Relaxed structures: Fm-3m ZrN(100) on P-62m Pd2Si(0001)

10 cells of ZrN(100) on 3 of Pd2Si(0001), with [01-1] along [11-20]; the film is strained by +3.7% and −0.2% in the plane and −0.4% along its normal. The learned potential PET-MAD placed the film on the substrate, for up to three pairs of terminations. DFT then relaxed up to 6 Å on each side of the interface, with the rest of the substrate held and the rest of the film rigid, and the same atoms of each slab alone.

The interface (60 N, 72 Pd, 36 Si and 60 Zr atoms), relaxed in r2SCAN+rVV10:
228
Lattice="6.4656 0 0 -3.2328 16.7981 0 0 0 40.32" pbc="T T F"
Si 0 0.002 7.096
Si 3.233 5.601 7.096
Si 0 11.2 7.096
Pd 2.461 0 7.222
Pd 5.233 2.133 7.223
Pd 2.002 3.471 7.224
Pd -0.771 5.6 7.222
Pd 2.001 7.732 7.223
Pd -1.231 9.07 7.224
Pd 2.461 11.199 7.222
Pd -1.232 13.331 7.223
Pd 2.002 14.67 7.224
Si 3.232 1.868 8.68
Si 0 3.735 8.684
Si -0.001 7.467 8.68
Si 3.233 9.334 8.684
Si 3.232 13.067 8.68
Si 0 14.934 8.684
Pd 4.737 0.002 8.874
Pd 0.864 1.499 8.872
Pd 4.098 4.103 8.873
Pd 1.504 5.601 8.874
Pd 4.097 7.099 8.872
Pd 0.865 9.702 8.873
Pd -1.729 11.201 8.874
Pd 0.864 12.698 8.872
Pd -2.368 15.301 8.873
Si 0 0 10.588
Pd 2.554 0.001 10.602
Pd 5.186 2.211 10.603
Pd 1.955 3.389 10.602
Pd -0.679 5.6 10.602
Si 3.233 5.599 10.588
Pd 1.953 7.81 10.603
Pd -1.278 8.988 10.602
Si 0 11.199 10.588
Pd 2.554 11.199 10.602
Pd -1.28 13.41 10.603
Pd 1.955 14.588 10.602
Pd 4.753 0 12.311
Pd 0.856 1.483 12.311
Si 3.233 1.867 12.311
Si 0 3.733 12.311
Pd 4.089 4.116 12.311
Pd 1.52 5.599 12.311
Pd 4.089 7.082 12.311
Si 0 7.466 12.311
Si 3.233 9.332 12.311
Pd 0.856 9.716 12.311
Pd -1.712 11.199 12.311
Pd 0.856 12.682 12.311
Si 3.233 13.065 12.311
Si 0 14.932 12.311
Pd -2.377 15.315 12.311
Si 0 0 14.057
Pd 2.544 0 14.057
Pd 5.194 2.203 14.057
Pd 1.961 3.396 14.057
Pd -0.689 5.599 14.057
Si 3.233 5.599 14.057
Pd 1.961 7.802 14.057
Pd -1.272 8.996 14.057
Si 0 11.199 14.057
Pd 2.544 11.199 14.057
Pd -1.272 13.402 14.057
Pd 1.961 14.595 14.057
Si 3.227 1.885 15.68
Si 0.011 3.761 15.72
Si -0.004 7.463 15.69
Si 3.228 9.334 15.688
Si 3.241 13.038 15.72
Si -0.007 14.917 15.688
Pd 4.75 0.002 15.763
Pd 0.822 1.492 15.81
Pd 4.111 4.144 15.804
Pd 1.54 5.635 15.837
Pd 4.087 7.096 15.816
Pd 0.857 9.706 15.814
Pd -1.693 11.155 15.836
Pd 0.87 12.655 15.808
Pd -2.406 15.308 15.813
Pd 2.536 0.012 17.452
Pd 2 3.426 17.47
Pd -1.255 13.357 17.476
Pd 1.906 14.623 17.545
Si 6.346 0.005 17.563
Pd 5.137 2.18 17.553
Si 3.311 5.615 17.639
Pd -0.712 5.655 17.58
Pd 2.024 7.829 17.607
Pd -1.175 8.948 17.619
Si 0.065 11.175 17.64
Pd 2.524 11.158 17.574
Si 3.138 1.854 18.871
Si -0.099 14.95 18.858
Si 0.047 3.713 19.038
Si 0.079 7.482 19.048
Si 3.299 9.301 18.984
Si 3.273 13.085 19.046
Pd 0.813 1.473 19.196
Pd 1.535 5.574 19.218
Pd -1.705 11.202 19.241
Pd -2.42 15.328 19.182
Pd 4.081 4.071 19.386
Pd 0.839 12.731 19.353
Pd 4.66 -0.001 19.49
Pd 4.135 7.05 19.566
Pd 0.922 9.762 19.564
Zr -0.477 5.117 21.633
Zr 2.723 1.73 21.703
Zr 5.977 1.792 21.677
Zr 2.713 5.082 21.739
Zr 2.662 8.42 21.729
Zr -0.572 8.462 21.724
Zr -0.517 11.815 21.744
Zr 2.753 11.772 21.651
Zr 2.754 15.096 21.68
Zr -0.501 15.162 21.7
N 4.354 0.046 21.792
N 4.346 3.395 21.791
N 4.317 6.762 21.82
N 1.092 10.128 21.818
N 1.119 13.497 21.801
N 1.179 0.042 21.857
N 1.153 3.408 21.896
N 1.102 6.806 21.883
N 4.328 10.086 21.87
N -2.073 13.471 21.896
N 5.974 1.727 23.934
N -0.503 5.083 23.941
N 2.731 11.806 23.948
N 2.742 15.162 23.935
Zr 1.118 0.047 24.026
Zr 4.359 0.045 24.026
N 2.737 1.729 23.973
Zr 1.11 3.408 24.04
Zr 4.359 3.413 24.04
N 2.728 5.085 23.965
Zr 1.094 6.752 24.049
Zr 4.344 6.774 24.048
N -0.513 8.444 23.966
N 2.72 8.445 23.967
Zr 1.11 10.113 24.046
Zr 4.329 10.137 24.049
N -0.502 11.803 23.965
Zr -2.12 13.484 24.042
Zr 1.127 13.474 24.041
N -0.494 15.16 23.973
N 1.117 0.045 26.306
N 4.35 0.045 26.306
Zr 2.733 1.725 26.306
Zr 5.966 1.725 26.306
N 1.117 3.405 26.306
N 4.35 3.405 26.306
Zr -0.499 5.085 26.306
Zr 2.733 5.085 26.306
N 1.117 6.764 26.306
N 4.35 6.764 26.306
Zr -0.499 8.444 26.306
Zr 2.733 8.444 26.306
N 1.117 10.124 26.306
N 4.35 10.124 26.306
Zr -0.499 11.804 26.306
Zr 2.733 11.804 26.306
N -2.116 13.484 26.306
N 1.117 13.484 26.306
Zr -0.499 15.164 26.306
Zr 2.733 15.164 26.306
Zr 1.117 0.045 28.587
Zr 4.35 0.045 28.587
N 2.733 1.725 28.587
N 5.966 1.725 28.587
Zr 1.117 3.405 28.587
Zr 4.35 3.405 28.587
N -0.499 5.085 28.587
N 2.733 5.085 28.587
Zr 1.117 6.764 28.587
Zr 4.35 6.764 28.587
N -0.499 8.444 28.587
N 2.733 8.444 28.587
Zr 1.117 10.124 28.587
Zr 4.35 10.124 28.587
N -0.499 11.804 28.587
N 2.733 11.804 28.587
Zr -2.116 13.484 28.587
Zr 1.117 13.484 28.587
N -0.499 15.164 28.587
N 2.733 15.164 28.587
N 1.119 0.044 30.887
N 4.352 0.044 30.887
Zr 2.734 1.724 30.852
Zr 5.966 1.724 30.852
N 1.119 3.404 30.887
N 4.352 3.404 30.887
Zr -0.499 5.084 30.852
Zr 2.734 5.084 30.852
N 1.119 6.764 30.887
N 4.352 6.764 30.887
Zr -0.499 8.444 30.852
Zr 2.734 8.444 30.852
N 1.119 10.123 30.887
N 4.352 10.123 30.887
Zr -0.499 11.803 30.852
Zr 2.734 11.803 30.852
N -2.114 13.483 30.887
N 1.119 13.483 30.887
Zr -0.499 15.163 30.852
Zr 2.734 15.163 30.852
Zr 1.119 0.046 33.024
Zr 4.352 0.046 33.024
Zr 1.119 3.405 33.024
Zr 4.352 3.405 33.024
Zr 1.119 6.765 33.024
Zr 4.352 6.765 33.024
Zr 1.119 10.125 33.024
Zr 4.352 10.125 33.024
Zr -2.114 13.484 33.024
Zr 1.119 13.484 33.024
N 2.738 1.726 33.205
N 5.971 1.726 33.205
N -0.495 5.085 33.205
N 2.738 5.085 33.205
N -0.495 8.445 33.205
N 2.738 8.445 33.205
N -0.495 11.805 33.205
N 2.738 11.805 33.205
N -0.495 15.164 33.205
N 2.738 15.164 33.205

The strained slab of Fm-3m ZrN(100) alone (60 N and 60 Zr atoms), relaxed in r2SCAN+rVV10:
120
Lattice="6.4656 0 0 -3.2328 16.7981 0 0 0 25.6" pbc="T T F"
N 1.139 0.046 7.08
N 4.371 0.046 7.08
N 1.139 3.406 7.08
N 4.372 3.406 7.08
N 1.139 6.765 7.08
N 4.371 6.765 7.08
N 1.139 10.125 7.08
N 4.372 10.125 7.08
N -2.094 13.485 7.08
N 1.139 13.485 7.08
Zr 2.755 1.727 7.241
Zr 5.988 1.725 7.241
Zr -0.478 5.085 7.24
Zr 2.755 5.087 7.241
Zr -0.478 8.445 7.241
Zr 2.755 8.445 7.241
Zr -0.478 11.805 7.24
Zr 2.755 11.804 7.241
Zr -0.478 15.165 7.241
Zr 2.755 15.164 7.24
Zr 1.138 0.046 9.412
Zr 4.371 0.046 9.412
N 2.755 1.726 9.372
N 5.987 1.726 9.372
Zr 1.138 3.406 9.412
Zr 4.371 3.406 9.412
N -0.478 5.086 9.372
N 2.755 5.086 9.372
Zr 1.138 6.766 9.412
Zr 4.371 6.766 9.413
N -0.478 8.445 9.372
N 2.754 8.445 9.372
Zr 1.138 10.125 9.412
Zr 4.371 10.125 9.412
N -0.478 11.805 9.372
N 2.755 11.805 9.372
Zr -2.095 13.485 9.413
Zr 1.138 13.485 9.413
N -0.478 15.165 9.372
N 2.755 15.165 9.372
N 1.138 0.046 11.66
N 4.371 0.046 11.66
Zr 2.754 1.726 11.66
Zr 5.987 1.726 11.66
N 1.138 3.406 11.66
N 4.371 3.406 11.66
Zr -0.479 5.086 11.66
Zr 2.754 5.086 11.66
N 1.138 6.765 11.66
N 4.371 6.765 11.66
Zr -0.479 8.445 11.66
Zr 2.754 8.445 11.66
N 1.138 10.125 11.66
N 4.371 10.125 11.66
Zr -0.479 11.805 11.66
Zr 2.754 11.805 11.66
N -2.095 13.485 11.66
N 1.138 13.485 11.66
Zr -0.479 15.165 11.66
Zr 2.754 15.165 11.66
Zr 1.138 0.046 13.942
Zr 4.371 0.046 13.942
N 2.754 1.726 13.942
N 5.987 1.726 13.942
Zr 1.138 3.406 13.942
Zr 4.371 3.406 13.942
N -0.479 5.086 13.942
N 2.754 5.086 13.942
Zr 1.138 6.765 13.942
Zr 4.371 6.765 13.942
N -0.479 8.445 13.942
N 2.754 8.445 13.942
Zr 1.138 10.125 13.942
Zr 4.371 10.125 13.942
N -0.479 11.805 13.942
N 2.754 11.805 13.942
Zr -2.095 13.485 13.942
Zr 1.138 13.485 13.942
N -0.479 15.165 13.942
N 2.754 15.165 13.942
N 1.14 0.045 16.241
N 4.373 0.045 16.241
Zr 2.755 1.725 16.206
Zr 5.987 1.725 16.206
N 1.14 3.405 16.241
N 4.373 3.405 16.241
Zr -0.478 5.085 16.206
Zr 2.755 5.085 16.206
N 1.14 6.765 16.241
N 4.373 6.765 16.241
Zr -0.478 8.445 16.206
Zr 2.755 8.445 16.206
N 1.14 10.124 16.241
N 4.373 10.124 16.241
Zr -0.478 11.804 16.206
Zr 2.755 11.804 16.206
N -2.093 13.484 16.241
N 1.14 13.484 16.241
Zr -0.478 15.164 16.206
Zr 2.755 15.164 16.206
Zr 1.14 0.047 18.378
Zr 4.373 0.047 18.378
Zr 1.14 3.406 18.378
Zr 4.373 3.406 18.378
Zr 1.14 6.766 18.378
Zr 4.373 6.766 18.378
Zr 1.14 10.126 18.378
Zr 4.373 10.126 18.378
Zr -2.093 13.485 18.378
Zr 1.14 13.485 18.378
N 2.759 1.726 18.559
N 5.992 1.726 18.559
N -0.474 5.086 18.559
N 2.759 5.086 18.559
N -0.474 8.446 18.559
N 2.759 8.446 18.559
N -0.474 11.805 18.559
N 2.759 11.805 18.559
N -0.474 15.165 18.559
N 2.759 15.165 18.559

The interface (60 N, 72 Pd, 36 Si and 60 Zr atoms), relaxed in r2SCAN+rVV10:
228
Lattice="6.4656 0 0 -3.2328 16.7981 0 0 0 40.32" pbc="T T F"
Pd 0.886 1.543 7.207
Pd 4.123 4.059 7.206
Pd 1.451 5.595 7.208
Pd 4.119 7.143 7.207
Pd 0.89 9.659 7.206
Pd -1.782 11.195 7.208
Pd 0.886 12.742 7.207
Pd -2.342 15.258 7.206
Pd 1.451 16.794 7.208
Si 3.231 1.868 7.477
Si -0.002 3.733 7.502
Si -0.002 7.467 7.477
Si 3.231 9.332 7.502
Si 3.231 13.066 7.477
Si -0.002 14.932 7.502
Si 0 0 8.83
Si 3.233 5.599 8.83
Si 0 11.199 8.83
Pd 2.513 0.008 8.937
Pd 5.2 2.173 8.936
Pd 1.981 3.42 8.938
Pd -0.719 5.607 8.937
Pd 1.968 7.773 8.936
Pd -1.252 9.02 8.938
Pd 2.513 11.207 8.937
Pd -1.265 13.372 8.936
Pd 1.981 14.619 8.938
Pd 4.76 0 10.655
Pd 0.851 1.479 10.654
Si 3.231 1.868 10.727
Si 0.001 3.735 10.722
Pd 4.088 4.123 10.654
Pd 1.528 5.599 10.655
Pd 4.083 7.078 10.654
Si -0.001 7.468 10.727
Si 3.234 9.334 10.722
Pd 0.855 9.723 10.654
Pd -1.705 11.199 10.655
Pd 0.851 12.678 10.654
Si 3.231 13.067 10.727
Si 0.001 14.934 10.722
Pd -2.378 15.322 10.654
Si 0 0 12.394
Pd 2.544 0 12.394
Pd 5.194 2.203 12.394
Pd 1.961 3.396 12.394
Pd -0.689 5.599 12.394
Si 3.233 5.599 12.394
Pd 1.961 7.802 12.394
Pd -1.272 8.996 12.394
Si 0 11.199 12.394
Pd 2.544 11.199 12.394
Pd -1.272 13.402 12.394
Pd 1.961 14.595 12.394
Pd 4.753 0 14.14
Pd 0.856 1.483 14.14
Si 3.233 1.867 14.14
Si 0 3.733 14.14
Pd 4.089 4.116 14.14
Pd 1.52 5.599 14.14
Pd 4.089 7.082 14.14
Si 0 7.466 14.14
Si 3.233 9.332 14.14
Pd 0.856 9.716 14.14
Pd -1.712 11.199 14.14
Pd 0.856 12.682 14.14
Si 3.233 13.065 14.14
Si 0 14.932 14.14
Pd -2.377 15.315 14.14
Pd 2.553 0.016 15.843
Si 6.427 0.001 15.819
Pd 5.103 2.166 15.832
Pd 1.932 14.553 15.822
Pd 1.93 3.483 15.895
Pd -0.65 5.649 15.861
Si 3.2 5.65 15.901
Pd 1.991 7.848 15.932
Pd -1.27 9.07 15.95
Pd -1.299 13.317 15.895
Si 0.015 11.187 15.978
Pd 2.539 11.162 15.953
Pd 0.778 1.527 17.478
Si 3.219 1.843 17.53
Si 0.012 3.785 17.53
Pd 4.128 4.134 17.509
Si -0.035 14.934 17.503
Pd -2.404 15.324 17.452
Pd 4.186 7.029 17.642
Si 0.028 7.612 17.559
Si 3.18 13.08 17.644
Pd 1.526 16.673 17.567
Si 3.274 9.284 17.728
Pd 0.838 12.718 17.692
Pd 1.432 5.771 17.769
Pd -1.804 11.204 17.822
Pd 0.951 9.782 17.861
Pd 2.514 0.051 19.116
Pd 1.976 3.404 19.079
Si 0.048 0.064 19.172
Pd 4.939 2.001 19.244
Pd -1.283 13.56 19.201
Si 3.265 5.458 19.305
Pd -1.212 8.986 19.368
Pd 2.511 7.854 19.622
Pd 2.49 14.565 19.575
Pd -0.732 4.715 19.665
Pd 2.24 11.565 19.689
Si -0.371 11.377 19.76
Zr 0.83 3.022 21.64
Zr 4.012 3.132 21.622
Zr 0.908 6.396 21.639
Zr 0.861 9.698 21.638
Zr 4.05 9.805 21.641
Zr -2.406 13.166 21.648
Zr 0.816 13.26 21.648
Zr 0.901 16.587 21.583
Zr 4.162 6.507 21.683
N -0.705 8.075 21.72
N -0.748 11.463 21.675
Zr -2.303 16.456 21.705
N 2.464 1.443 21.806
N 5.696 1.465 21.774
N -0.725 4.803 21.801
N 2.465 4.773 21.829
N 2.462 8.144 21.767
N 2.543 11.448 21.796
N 2.448 14.847 21.761
N -0.725 14.861 21.762
N 0.858 3.094 23.885
N 4.093 3.095 23.884
N 0.87 6.449 23.868
N 4.097 6.45 23.919
N 0.863 9.801 23.878
N 4.103 9.805 23.875
Zr -0.744 11.484 23.94
N -2.368 13.17 23.883
N 0.862 13.171 23.88
N -2.376 16.544 23.932
N 0.864 16.54 23.856
Zr 2.486 1.412 23.982
Zr 5.699 1.419 23.97
Zr -0.756 4.771 23.982
Zr 2.48 4.761 23.981
Zr -0.751 8.137 23.984
Zr 2.483 8.128 23.993
Zr 2.47 11.485 23.969
Zr -0.751 14.856 23.986
Zr 2.469 14.854 23.98
N 2.478 1.413 26.234
N 5.711 1.413 26.234
Zr 0.862 3.093 26.234
Zr 4.095 3.093 26.234
N -0.754 4.773 26.234
N 2.478 4.773 26.234
Zr 0.862 6.452 26.234
Zr 4.095 6.452 26.234
N -0.754 8.132 26.234
N 2.478 8.132 26.234
Zr 0.862 9.812 26.234
Zr 4.095 9.812 26.234
N -0.754 11.492 26.234
N 2.478 11.492 26.234
Zr -2.371 13.172 26.234
Zr 0.862 13.172 26.234
N -0.754 14.852 26.234
N 2.478 14.852 26.234
Zr -2.371 16.531 26.234
Zr 0.862 16.531 26.234
Zr 2.478 1.413 28.516
Zr 5.711 1.413 28.516
N 0.862 3.093 28.516
N 4.095 3.093 28.516
Zr -0.754 4.773 28.516
Zr 2.478 4.773 28.516
N 0.862 6.452 28.516
N 4.095 6.452 28.516
Zr -0.754 8.132 28.516
Zr 2.478 8.132 28.516
N 0.862 9.812 28.516
N 4.095 9.812 28.516
Zr -0.754 11.492 28.516
Zr 2.478 11.492 28.516
N -2.371 13.172 28.516
N 0.862 13.172 28.516
Zr -0.754 14.852 28.516
Zr 2.478 14.852 28.516
N -2.371 16.531 28.516
N 0.862 16.531 28.516
N 2.48 1.412 30.815
N 5.713 1.412 30.815
Zr 0.862 3.092 30.78
Zr 4.095 3.092 30.78
N -0.752 4.772 30.815
N 2.481 4.772 30.815
Zr 0.862 6.452 30.78
Zr 4.095 6.452 30.78
N -0.752 8.132 30.815
N 2.48 8.132 30.815
Zr 0.862 9.812 30.78
Zr 4.095 9.812 30.78
N -0.752 11.491 30.815
N 2.48 11.491 30.815
Zr -2.371 13.171 30.78
Zr 0.862 13.171 30.78
N -0.752 14.851 30.815
N 2.48 14.851 30.815
Zr -2.371 16.531 30.78
Zr 0.862 16.531 30.78
Zr 2.48 1.414 32.952
Zr 5.713 1.414 32.952
Zr -0.752 4.773 32.952
Zr 2.48 4.773 32.952
Zr -0.753 8.133 32.952
Zr 2.48 8.133 32.952
Zr -0.753 11.492 32.952
Zr 2.48 11.492 32.952
Zr -0.753 14.852 32.952
Zr 2.48 14.852 32.952
N 0.867 3.093 33.133
N 4.1 3.093 33.133
N 0.867 6.453 33.133
N 4.1 6.453 33.133
N 0.867 9.813 33.133
N 4.1 9.813 33.133
N -2.366 13.172 33.133
N 0.867 13.172 33.133
N -2.366 16.532 33.133
N 0.867 16.532 33.133
